Relaxed structures from a DFT study of these cases:
- an O vacancy near the interface of amorphous HfO2 on amorphous InGa3Zn2O8
- an O vacancy with added 2 H near the interface of amorphous HfO2 on amorphous InGa3Zn2O8

They can include metastable forms and reference structures, such as a clean host or a free molecule. Learned potentials proposed many of the starting structures, and made any amorphous part.

A periodic cell (Ga30H2Hf40In10O159Zn20, charge +2), relaxed in r2SCAN:
261
Lattice="11 0 0 0 11 0 0 0 25.96" pbc="T T T"
H 0.996 0.318 0.084
O 6.359 8.477 0.178
O 0.559 1.177 0.323
O 5.048 3.446 0.267
O 4.471 0.225 0.609
Zn 3.685 2.076 0.565
Ga 0.594 4.503 0.681
O 3.612 8.849 0.692
O 8.653 10.487 0.735
O 4.356 6.064 0.811
O 10.177 5.774 1.019
O 0.137 8.164 1.011
Ga 1.782 9.082 0.955
H 8.339 0.32 1.135
Zn 6.343 1.27 1.137
In 9.062 2.506 1.262
O 7.072 5.566 1.648
O 1.752 5.577 1.786
Zn 6.843 7.608 1.874
Ga 4.648 9.862 2.015
Zn 5.547 4.195 2.119
In 9.955 9.746 2.148
O 1.126 10.391 2.113
O 2.738 1.998 2.216
O 0.385 3.289 2.194
Ga 0.916 1.354 2.298
Ga 0.54 6.841 2.391
O 8.711 7.856 2.387
O 6.362 10.543 2.41
O 10.032 0.978 2.631
Ga 8.759 5.741 2.602
In 3.521 6.596 2.682
O 5.864 2.276 2.757
Zn 2.408 3.823 2.787
O 1.971 8.096 2.78
O 8.92 3.872 2.977
O 5.158 8.008 2.953
O 4.11 4.673 3.386
O 3.686 10.481 3.473
Zn 4.181 1.499 3.599
O 10.492 6.028 3.653
Ga 1.917 9.94 3.819
Zn 7.514 2.737 3.86
Ga 10.787 4.115 3.86
O 1.232 0.761 4.243
O 10.061 9.68 4.213
Ga 6.714 10.714 4.173
O 7.966 6.203 4.3
O 1.562 4.068 4.572
In 8.936 7.996 4.643
In 10.062 0.787 4.764
Ga 5.575 7.959 4.756
O 3.024 6.501 4.862
O 7.056 9.043 4.892
O 7.933 0.925 4.955
O 10.148 2.941 5.148
O 3.642 2.49 5.196
O 6.559 3.667 5.17
Ga 3.23 4.652 5.228
O 5.539 0.334 5.514
O 1.609 9.16 5.463
Ga 7.142 5.274 5.622
O 5.748 6.457 5.739
In 1.944 1.587 6.014
Ga 2.63 7.774 6.06
O 4.395 8.606 6.173
Zn 5.14 3.004 6.288
O 9.705 8.006 6.564
O 10.928 0.44 6.698
Zn 0.063 9.392 6.68
Ga 7.073 0.66 6.765
Ga 10.491 3.541 6.849
Ga 4.568 10.351 6.757
O 4.025 4.548 6.934
O 10.583 5.318 7.181
O 2.982 0.119 7.252
O 1.19 2.968 7.326
O 7.973 5.206 7.283
Zn 5.546 7.272 7.425
O 6.377 2.197 7.525
Ga 9.163 6.629 7.646
O 2.007 7.419 7.731
O 8.414 10.761 7.743
O 9.321 2.522 7.831
O 5.96 10.443 7.974
Ga 9.897 0.784 8.242
O 7.363 7.615 8.201
Zn 0.946 5.856 8.323
O 0.47 9.768 8.647
In 7.698 3.574 8.65
Ga 7.501 9.396 8.748
Ga 4.165 4.667 8.823
Ga 2.226 10.385 8.8
O 4.531 6.681 8.927
Zn 5.443 1.553 9.113
Zn 1.751 2.666 9.054
O 3.787 2.835 9.163
O 10.224 6.888 9.26
Ga 2.852 7.425 9.432
O 3.525 9.223 9.431
O 6.009 4.614 9.532
O 2.385 5.444 9.617
O 1.957 0.784 9.929
Ga 10.755 8.687 9.989
O 9.904 0.988 10.105
O 7.137 2.053 10.091
In 6.359 6.641 10.113
O 8.959 9.321 10.083
O 6.402 8.938 10.335
O 8.85 4.173 10.49
O 4.831 0.606 10.621
O 1.409 7.862 10.604
Ga 9.553 5.88 10.72
Ga 4.79 9.81 10.724
O 1.151 3.127 10.797
Ga 8.268 0.924 10.999
Zn 0.518 0.428 11.125
In 3.376 1.972 11.163
O 8.133 6.891 11.164
Ga 1.88 4.795 11.428
Zn 7.245 3.48 11.552
Ga 7.927 8.835 11.614
O 3.593 4.014 11.665
O 0.004 5.327 11.689
O 5.157 6.685 11.833
O 0.111 9.594 11.832
In 10.275 3.114 11.97
O 7.627 10.683 12.184
O 4.453 9.284 12.406
O 8.364 2.079 12.5
Ga 4.78 5.07 12.489
Ga 1.176 8.046 12.485
O 0.058 1.296 12.828
O 2.145 6.341 12.816
O 2.929 0.951 12.915
O 6.261 4.114 12.992
Zn 5.722 8.02 13.19
O 1.371 3.764 13.324
O 7.605 8.289 13.329
O 10.618 7.412 13.397
Zn 10.411 10.395 13.432
Zn 3.451 10.203 13.662
O 9.759 4.166 13.78
Hf 0.278 5.517 13.848
Hf 1.651 1.982 14.037
Hf 7.452 0.795 14.054
O 2.118 8.613 14.086
O 4.32 5.251 14.337
Zn 8.963 7.532 14.456
O 5.783 2.011 14.697
Hf 3.208 6.924 14.697
O 8.949 10.648 14.689
Hf 5.714 3.997 15.027
O 4.96 7.937 14.972
O 0.549 10.705 15.018
O 8.539 2.115 15.296
O 1.708 5.654 15.345
O 6.139 10.597 15.262
O 3.145 2.473 15.47
O 7.319 5.039 15.59
O 10.108 5.921 15.598
O 3.303 10.576 15.553
O 0.535 2.107 15.725
Hf 9.133 4.076 15.749
Hf 10.01 0.816 16.037
Hf 4.644 0.958 16.075
O 8.01 7.889 16.102
Hf 1.567 9.432 16.164
Hf 6.223 8.84 16.398
O 2.749 7.661 16.606
O 0.042 8.045 16.708
O -0.001 4.053 16.995
Hf 0.704 6.138 17.031
Hf 1.894 2.947 17.106
O 5.431 3.969 17.057
O 10.236 10.326 17.421
O 5.549 7.172 17.545
O 5.969 1.187 17.597
O 8.486 4.226 17.686
Hf 9.193 8.464 17.693
O 9.57 1.761 17.816
Hf 6.895 5.584 17.752
O 3.538 1.85 17.887
O 7.565 9.698 17.875
O 2.233 10.016 17.931
O 2.21 4.777 18.004
O 5.015 9.694 17.952
Hf 3.721 8.1 18.403
O 1.105 1.718 18.515
O 8.308 6.815 18.622
Hf 5.284 2.808 18.765
Hf 10.123 3.577 18.827
O 10.822 5.728 18.886
O 1.727 7.497 19.034
Hf 10.12 0.338 19.185
Hf 6.441 10.916 19.173
Hf 2.683 0.473 19.308
O 6.243 4.689 19.461
O 10.172 8.448 19.54
O 3.9 6.392 19.565
O 6.948 2.071 19.714
Hf 1.793 5.565 19.892
O 4.637 0.906 20.009
O 3.293 9.413 20.147
O 8.4 10.757 20.099
O 8.948 4.519 20.188
O 0.8 10.758 20.204
O 9.95 2.009 20.311
O 0.772 3.838 20.309
Hf 9.498 6.514 20.387
O 4.311 3.449 20.499
Hf 1.042 8.734 20.515
Hf 7.527 3.441 21.038
O 6.144 9.828 20.997
Hf 4.723 5.421 21.089
O 2.378 1.594 21.183
O 0.444 6.749 21.263
O 8.016 7.669 21.25
Hf 0.524 2.231 21.51
O 2.742 5.526 21.728
Hf 8.116 9.592 21.742
Hf 4.387 9.12 21.927
Hf 4.236 1.963 21.968
O 6.524 4.902 22.025
O 5.262 7.225 21.985
O 10.278 9.376 22.012
O 2.29 8.421 22.191
O 6.316 2.051 22.36
O 9.064 5.726 22.365
O 8.884 2.85 22.535
O 4.129 0.041 22.809
Hf 7.222 6.625 22.916
O 0.448 3.487 23.069
Hf 1.622 6.688 23.087
O 4.103 3.589 23.216
O 0.426 0.88 23.305
O 7.138 8.669 23.419
O 8.544 10.955 23.417
Hf 7.583 1.804 23.791
Hf 9.61 4.384 23.78
Hf 10.786 9.963 23.785
O 4.33 8.921 24.027
O 0.538 8.106 24.123
O 0.177 5.704 24.345
O 3.117 6.399 24.414
O 5.784 5.929 24.517
Hf 1.075 2.325 24.65
O 2.949 1.562 24.695
O 7.888 3.571 24.738
O 8.468 6.232 24.712
Hf 3.573 10.631 24.822
Hf 3.976 4.556 24.916
O 9.397 8.996 24.947
Hf 7.516 9.773 25.076
O 6.659 0.614 25.173
O 1.658 10.099 25.249
Hf 10.173 7.142 25.36
Hf 4.7 7.456 25.391
O 10.453 3.387 25.545
O 2.128 3.892 25.61
Zn 7.122 5.055 25.748

A periodic cell (Ga30H2Hf40In10O159Zn20, charge +2), relaxed in r2SCAN:
261
Lattice="11 0 0 0 11 0 0 0 25.96" pbc="T T T"
O 0.257 1.218 0.282
O 6.251 8.602 0.284
O 4.439 0.293 0.357
H 9.28 0.288 0.401
Ga 0.643 4.565 0.669
O 4.306 6.104 0.744
O 3.571 8.871 0.73
Ga 1.762 9.25 0.773
O 8.624 10.687 0.802
Zn 4.285 2.26 0.947
O 0.206 8.219 0.987
O 10.227 5.849 1.082
In 9.277 2.608 1.299
Zn 7.046 1.34 1.51
O 7.071 5.483 1.75
O 1.782 5.589 1.825
Zn 6.832 7.5 1.813
Ga 4.73 9.771 1.966
Ga 0.937 1.336 2.084
O 2.747 1.983 2.088
In 9.97 9.761 2.095
O 1.166 10.416 2.068
O 0.442 3.328 2.187
O 8.704 7.873 2.307
Ga 0.615 6.925 2.401
O 6.379 10.606 2.419
O 5.578 2.244 2.497
Ga 8.837 5.811 2.561
In 3.549 6.599 2.647
O 10.108 1.001 2.699
Zn 2.469 3.774 2.78
Zn 5.93 4.146 2.857
O 5.208 7.993 2.945
O 2.011 8.11 2.867
O 9.079 3.982 3.014
O 4.131 4.689 3.442
O 3.744 10.424 3.398
Zn 4.089 1.373 3.564
O 10.562 6.149 3.698
Ga 10.893 4.209 3.85
Ga 1.963 9.879 3.771
O 10.186 9.606 4.143
Ga 6.789 10.722 4.183
O 1.366 0.714 4.256
O 8.003 6.235 4.275
Zn 8.255 2.822 4.392
O 1.613 4.048 4.588
In 9.05 7.966 4.622
Ga 5.65 7.975 4.739
In 10.255 0.663 4.763
O 6.614 3.722 4.829
O 3.049 6.515 4.883
O 7.148 9.04 4.863
O 8.072 0.886 4.997
O 10.139 2.973 5.136
O 3.709 2.421 5.151
Ga 3.26 4.69 5.236
O 5.634 0.316 5.534
O 1.695 9.206 5.502
Ga 7.166 5.299 5.578
O 5.764 6.446 5.702
In 2.051 1.518 6.037
Zn 5.248 2.958 6.134
Ga 2.681 7.793 6.068
O 4.476 8.602 6.176
O 9.768 7.986 6.565
O 0.007 0.409 6.723
Zn 0.163 9.33 6.738
Ga 7.158 0.618 6.798
Ga 4.646 10.337 6.778
Ga 10.564 3.513 6.866
O 4.149 4.491 6.877
O 8.013 5.143 7.201
O 10.616 5.29 7.199
O 3.079 0.107 7.31
O 1.26 2.935 7.299
O 6.467 2.227 7.428
Zn 5.592 7.25 7.408
Ga 9.188 6.606 7.631
O 2.039 7.429 7.737
O 9.375 2.486 7.816
O 8.492 10.711 7.752
O 6.036 10.444 7.994
O 7.415 7.575 8.171
Ga 9.961 0.747 8.26
Zn 0.957 5.88 8.352
In 7.76 3.558 8.655
O 0.518 9.764 8.68
Ga 4.215 4.643 8.778
Ga 7.563 9.352 8.756
Ga 2.285 10.368 8.841
O 4.562 6.651 8.893
Zn 5.472 1.589 9.059
Zn 1.779 2.664 9.056
O 3.822 2.826 9.14
O 10.244 6.869 9.255
Ga 2.89 7.398 9.442
O 6.052 4.597 9.492
O 3.571 9.191 9.46
O 2.417 5.427 9.606
O 1.983 0.783 9.937
Ga 10.79 8.676 10.015
O 9.927 0.963 10.114
O 7.161 2.029 10.053
In 6.362 6.611 10.127
O 8.992 9.286 10.094
O 6.436 8.896 10.315
O 8.86 4.154 10.484
O 4.857 0.599 10.558
O 1.436 7.834 10.606
Ga 9.567 5.861 10.718
Ga 4.853 9.808 10.728
O 1.145 3.125 10.778
Ga 8.28 0.904 10.995
Zn 0.55 0.424 11.146
In 3.419 1.952 11.161
O 8.141 6.864 11.151
Ga 1.885 4.776 11.434
Zn 7.256 3.462 11.565
Ga 7.947 8.807 11.623
O 3.597 3.99 11.661
O 0.008 5.314 11.689
O 5.144 6.672 11.829
O 0.137 9.58 11.83
In 10.29 3.093 11.993
O 7.627 10.658 12.168
O 4.547 9.321 12.422
O 8.367 2.058 12.486
Ga 4.773 5.055 12.5
Ga 1.19 8.021 12.49
O 0.068 1.274 12.841
O 2.146 6.308 12.817
O 2.931 0.928 12.897
O 6.244 4.085 12.992
Zn 5.743 7.994 13.21
O 1.354 3.744 13.319
O 7.629 8.248 13.326
O 10.626 7.404 13.389
Zn 10.414 10.366 13.44
Zn 3.47 10.18 13.659
O 9.743 4.156 13.779
Hf 0.261 5.506 13.853
Hf 1.673 1.97 14.045
Hf 7.441 0.766 14.064
O 2.148 8.599 14.057
O 4.3 5.236 14.335
Zn 8.965 7.502 14.494
O 5.784 1.987 14.698
Hf 3.192 6.904 14.709
O 8.942 10.635 14.685
O 4.945 7.91 14.971
O 0.516 10.662 15.038
Hf 5.667 3.965 15.052
O 8.533 2.1 15.292
O 6.131 10.572 15.277
O 3.169 2.508 15.437
O 1.674 5.651 15.357
O 3.287 10.58 15.539
O 7.269 5.01 15.607
O 10.056 5.935 15.581
O 0.559 2.068 15.732
Hf 9.095 4.075 15.753
Hf 9.996 0.804 16.05
Hf 4.622 0.959 16.077
O 7.965 7.896 16.105
Hf 1.569 9.421 16.176
Hf 6.171 8.816 16.428
O 2.739 7.655 16.613
O 0.007 8.058 16.712
O 10.957 4.059 16.964
Hf 0.66 6.153 17.05
Hf 1.876 2.985 17.091
O 5.384 3.919 17.073
O 10.105 10.326 17.445
O 5.912 1.145 17.616
O 5.5 7.099 17.56
O 8.461 4.203 17.692
Hf 9.132 8.454 17.704
O 3.481 1.837 17.845
O 9.55 1.76 17.824
Hf 6.848 5.517 17.803
O 7.484 9.651 17.923
O 2.096 10.123 17.91
O 2.159 4.797 18.011
O 4.944 9.618 17.968
Hf 3.715 7.981 18.443
O 1.066 1.861 18.551
O 8.24 6.795 18.641
Hf 5.213 2.764 18.809
Hf 10.116 3.569 18.834
O 10.761 5.724 18.881
O 1.675 7.471 18.988
Hf 10.001 0.324 19.218
Hf 6.342 10.877 19.204
Hf 2.586 0.533 19.302
O 6.212 4.595 19.491
O 10.112 8.449 19.543
O 3.839 6.332 19.671
O 6.864 2.009 19.766
Hf 1.732 5.566 19.914
O 4.53 0.903 19.987
O 3.217 9.344 20.099
O 8.302 10.744 20.133
O 8.903 4.507 20.195
O 0.712 10.759 20.178
O 9.865 2.013 20.33
O 0.678 3.88 20.376
Hf 9.428 6.51 20.405
O 4.176 3.432 20.486
Hf 0.999 8.739 20.465
Hf 7.475 3.43 21.029
O 6.065 9.773 20.994
O 2.254 1.62 21.174
O 0.37 6.801 21.247
Hf 4.609 5.328 21.283
O 7.959 7.671 21.288
Hf 0.412 2.256 21.563
O 2.591 5.572 21.773
Hf 8.037 9.585 21.782
Hf 4.309 9.066 21.875
O 6.51 4.899 22.049
O 5.188 7.195 22.046
O 10.15 9.424 22.038
Hf 4.046 2.041 22.057
O 2.189 8.483 22.193
O 6.146 2.092 22.429
O 9.036 5.732 22.393
O 4.078 0.015 22.616
O 8.768 2.85 22.576
O 4.104 3.927 23.027
Hf 7.189 6.606 22.974
Hf 1.513 6.75 23.089
O 0.335 3.462 23.16
O 0.298 0.896 23.272
O 7.1 8.666 23.492
O 8.421 10.985 23.491
Hf 7.452 1.854 23.822
Hf 9.542 4.399 23.838
Hf 10.701 10.012 23.801
O 4.287 9.024 24.008
O 2.922 1.714 24.125
O 0.427 8.149 24.129
O 0.141 5.741 24.382
O 3.045 6.5 24.397
O 5.775 6.029 24.534
Hf 3.435 10.781 24.544
Hf 0.998 2.237 24.713
O 7.869 3.551 24.819
O 8.435 6.233 24.761
Hf 3.849 4.605 24.871
O 9.354 9.058 25.056
Hf 7.479 9.781 25.115
O 1.631 10.178 25.061
O 6.606 0.636 25.283
Hf 4.636 7.516 25.337
Hf 10.113 7.16 25.392
O 10.406 3.531 25.605
O 2.099 3.847 25.6
O 5.182 3.513 25.828
H 5.389 0.444 25.909
Zn 6.794 4.83 25.854

A periodic cell (Ga30H2Hf40In10O159Zn20, charge +2), relaxed in r2SCAN:
261
Lattice="11 0 0 0 11 0 0 0 25.96" pbc="T T T"
O 4.373 0.469 0.167
O 0.461 1.329 0.341
O 6.273 8.562 0.263
Ga 0.643 4.54 0.688
O 4.303 6.18 0.737
O 3.589 8.96 0.747
Ga 1.762 9.289 0.732
O 8.385 10.61 0.92
Zn 4.356 2.303 0.97
O 0.24 8.215 0.965
O 10.268 5.842 1.071
In 9.404 2.436 1.332
Zn 7.108 1.151 1.459
O 7.067 5.484 1.779
O 1.802 5.561 1.841
Zn 6.864 7.53 1.824
In 9.923 9.833 1.979
Ga 4.648 9.643 2.15
O 1.178 10.403 2.061
Ga 1.051 1.319 2.153
O 2.843 1.984 2.155
O 0.481 3.316 2.207
O 8.737 7.797 2.279
Ga 0.627 6.918 2.379
O 5.703 2.199 2.472
O 6.224 10.565 2.494
Ga 8.848 5.77 2.551
O 10.166 0.988 2.707
In 3.553 6.549 2.672
Zn 2.494 3.767 2.807
Zn 5.975 4.104 2.865
O 2.027 8.077 2.884
O 9.103 3.941 3.001
O 5.211 7.936 2.99
O 4.173 4.657 3.461
O 3.679 10.392 3.511
Zn 4.189 1.336 3.567
O 10.588 6.128 3.691
Ga 1.889 9.825 3.788
Ga 10.909 4.192 3.859
O 10.23 9.58 4.04
Ga 6.803 10.674 4.204
O 1.351 0.7 4.251
O 8.036 6.204 4.286
Zn 8.277 2.799 4.385
O 1.633 4.018 4.614
In 9.124 7.93 4.567
In 10.254 0.609 4.767
O 6.641 3.691 4.845
Ga 5.694 7.928 4.778
O 3.068 6.482 4.903
O 7.193 8.99 4.85
O 8.084 0.853 4.985
O 10.156 2.944 5.135
O 3.751 2.384 5.151
Ga 3.282 4.662 5.256
O 1.671 9.16 5.525
O 5.658 0.269 5.561
Ga 7.202 5.269 5.583
O 5.783 6.395 5.726
In 2.077 1.497 6.016
Zn 5.269 2.945 6.148
Ga 2.692 7.767 6.079
O 4.498 8.564 6.196
O 9.775 7.957 6.542
O 0.006 0.366 6.724
Ga 7.162 0.594 6.811
Zn 0.161 9.291 6.774
Ga 4.654 10.301 6.798
Ga 10.583 3.484 6.862
O 4.158 4.457 6.901
O 8.028 5.123 7.218
O 10.633 5.261 7.204
O 3.08 0.074 7.305
O 1.273 2.889 7.297
O 6.479 2.203 7.438
Zn 5.605 7.204 7.429
Ga 9.202 6.588 7.624
O 9.384 2.46 7.806
O 2.055 7.402 7.752
O 8.494 10.678 7.75
O 6.034 10.432 8.027
O 7.425 7.553 8.183
Ga 9.961 0.722 8.253
Zn 0.971 5.853 8.358
In 7.775 3.533 8.652
O 0.526 9.739 8.696
Ga 4.226 4.613 8.803
Ga 7.566 9.328 8.77
Ga 2.293 10.34 8.841
O 4.574 6.617 8.914
Zn 5.477 1.556 9.073
Zn 1.794 2.629 9.054
O 3.834 2.797 9.161
O 10.255 6.854 9.251
O 6.068 4.566 9.521
Ga 2.901 7.372 9.458
O 3.582 9.167 9.463
O 2.426 5.402 9.62
O 1.996 0.754 9.939
O 7.173 2.002 10.045
Ga 10.797 8.654 10.029
O 9.924 0.938 10.104
In 6.372 6.588 10.147
O 8.999 9.262 10.103
O 6.444 8.873 10.332
O 8.873 4.138 10.476
O 4.871 0.582 10.591
O 1.444 7.814 10.619
Ga 9.577 5.847 10.712
Ga 4.859 9.788 10.734
O 1.141 3.097 10.766
Ga 8.289 0.889 11.003
Zn 0.548 0.405 11.13
In 3.414 1.922 11.181
O 8.153 6.843 11.164
Ga 1.882 4.735 11.438
Zn 7.234 3.451 11.529
Ga 7.959 8.787 11.636
O 3.598 3.962 11.677
O 0.017 5.298 11.686
O 5.131 6.662 11.832
O 0.142 9.565 11.843
In 10.274 3.094 11.986
O 7.65 10.638 12.18
O 4.545 9.299 12.426
O 8.338 2.059 12.485
Ga 4.759 5.047 12.507
Ga 1.191 8.002 12.498
O 0.013 1.259 12.803
O 2.158 6.288 12.834
O 2.881 0.889 12.897
O 6.269 4.117 12.97
Zn 5.744 7.979 13.214
O 1.335 3.705 13.304
O 7.632 8.225 13.338
O 10.627 7.378 13.384
Zn 10.409 10.368 13.442
Zn 3.468 10.163 13.656
O 9.738 4.155 13.784
Hf 0.274 5.486 13.854
Hf 1.597 1.913 14.045
Hf 7.43 0.767 14.062
O 2.133 8.588 14.069
O 4.323 5.221 14.355
Zn 8.957 7.448 14.499
O 5.751 2.001 14.669
Hf 3.194 6.888 14.717
O 8.953 10.65 14.691
Hf 5.75 3.988 15.023
O 4.941 7.906 14.974
O 0.573 10.773 15.019
O 8.481 2.11 15.302
O 6.128 10.583 15.258
O 3.073 2.433 15.434
O 1.683 5.622 15.368
O 3.319 10.537 15.543
O 7.333 5.039 15.598
O 10.076 5.936 15.582
O 0.43 2.188 15.695
Hf 9.144 4.061 15.772
Hf 9.973 0.835 16.056
Hf 4.597 0.976 16.054
O 7.955 7.899 16.106
Hf 1.564 9.444 16.156
Hf 6.167 8.837 16.419
O 2.714 7.653 16.608
O 0.001 8.086 16.68
O 5.407 3.944 17.037
O 10.964 4.106 17.01
Hf 1.844 3.012 17.071
Hf 0.682 6.191 17.054
O 10.142 10.354 17.438
O 5.894 1.165 17.584
O 5.495 7.119 17.552
O 8.468 4.226 17.701
Hf 9.134 8.485 17.684
O 9.522 1.788 17.83
O 3.471 1.884 17.836
Hf 6.869 5.557 17.776
O 7.499 9.697 17.892
O 2.114 10.12 17.893
O 2.177 4.814 18.011
O 4.955 9.632 17.971
Hf 3.711 8.006 18.43
O 1.044 1.847 18.503
O 8.257 6.825 18.62
Hf 5.209 2.796 18.77
Hf 10.109 3.601 18.849
O 10.768 5.758 18.885
O 1.67 7.493 18.972
Hf 9.998 0.351 19.213
Hf 6.344 10.915 19.188
Hf 2.594 0.549 19.271
O 6.229 4.632 19.467
O 10.11 8.484 19.528
O 6.869 2.047 19.714
O 3.836 6.371 19.677
O 4.537 0.928 19.948
Hf 1.739 5.589 19.907
O 3.211 9.368 20.085
O 8.299 10.774 20.127
O 8.914 4.549 20.217
O 0.713 10.788 20.169
O 9.864 2.037 20.348
O 0.695 3.89 20.345
Hf 9.438 6.554 20.397
O 4.202 3.474 20.471
Hf 1 8.77 20.454
Hf 7.438 3.491 20.979
O 6.064 9.8 20.982
O 2.266 1.648 21.113
O 0.382 6.832 21.232
O 7.917 7.676 21.234
Hf 4.607 5.369 21.292
Hf 0.435 2.272 21.542
O 2.589 5.592 21.774
Hf 8.031 9.572 21.763
Hf 4.309 9.098 21.854
Hf 4.035 2.08 22.028
O 6.511 4.934 22.049
O 5.192 7.236 22.042
O 10.147 9.424 22.018
O 2.184 8.526 22.189
O 6.145 2.057 22.337
O 9.064 5.827 22.411
O 4.077 0.051 22.557
O 8.7 2.966 22.597
O 4.136 3.965 23.024
Hf 7.192 6.662 22.972
O 0.319 3.518 23.103
Hf 1.508 6.791 23.078
O 0.252 0.938 23.266
O 8.446 10.982 23.441
O 7.188 8.671 23.512
Hf 7.466 1.758 23.68
Hf 9.58 4.459 23.822
Hf 10.674 10.037 23.788
O 2.873 1.772 23.978
O 4.285 9.087 23.992
O 0.387 8.163 24.102
O 0.14 5.773 24.367
O 3.031 6.558 24.394
O 5.75 6.098 24.5
Hf 3.383 10.844 24.463
Hf 1 2.287 24.687
O 8.428 6.172 24.801
O 7.78 3.498 24.877
Hf 3.832 4.669 24.858
O 1.596 10.191 25.022
O 9.387 9.113 25.113
O 6.627 0.712 25.227
Hf 7.508 9.848 25.227
Hf 4.632 7.597 25.337
Hf 10.108 7.186 25.401
O 10.39 3.538 25.561
O 2.092 3.887 25.569
H 5.329 0.568 25.764
H 7.938 3.096 25.776
O 5.162 3.643 25.88
Zn 6.691 5.029 25.882
